Relaxed structures: P63/mmc AuSn(10-10) on F-43m BAs(110)

2 cells of AuSn(10-10) on 3 of BAs(110), with [0001] along [1-1-2]; the film is strained by +4.8% and −4.5% in the plane and +0.5% along its normal. The learned potential PET-MAD placed the film on the substrate, for up to three pairs of terminations. DFT then relaxed up to 6 Å on each side of the interface, with the rest of the substrate held and the rest of the film rigid, and the same atoms of each slab alone.

The strained slab of P63/mmc AuSn(10-10) alone (16 Au and 16 Sn atoms), relaxed in r2SCAN+rVV10:
32
Lattice="3.3803 4.7805 0 -6.7606 4.7805 0 0 0 26.88" pbc="T T F"
Sn -0.108 4.791 6.7
Sn -3.488 7.182 6.701
Au 0.729 2.39 7.914
Au -2.651 4.78 7.913
Au 2.436 4.803 7.913
Au -0.944 7.193 7.913
Sn -1.798 2.401 9.073
Sn -5.178 4.791 9.073
Sn 1.581 3.599 10.34
Sn -1.799 5.989 10.34
Au -0.967 3.581 11.566
Au -4.347 5.971 11.566
Au 0.748 6.006 11.567
Au -2.632 8.396 11.567
Sn -0.11 1.209 12.85
Sn -3.49 3.599 12.85
Sn -0.108 4.794 14.005
Sn -3.489 7.184 14.005
Au 0.736 2.406 15.314
Au -2.644 4.796 15.314
Au 2.427 4.795 15.315
Au -0.953 7.185 15.315
Sn -1.797 2.405 16.551
Sn -5.177 4.795 16.551
Sn 1.585 3.596 17.793
Sn -1.796 5.986 17.793
Au -0.942 3.61 18.979
Au -4.322 6 18.979
Au 0.728 5.971 18.974
Au -2.653 8.361 18.974
Sn -0.106 1.204 20.195
Sn -3.487 3.594 20.195
